Relaxed crystal structures

Cu2BeSiS4 (I-42m), relaxed in r2SCAN+rVV10:
{"group": "I-42m", "cell": {"a": 4.991, "c": 10.559}, "sites": [["Cu", "4d", 0, 0.5, 0.25], ["Be", "2a", 0, 0, 0], ["Si", "2b", 0, 0, 0.5], ["S", "8i", 0.2489, 0.2489, 0.1161]]}
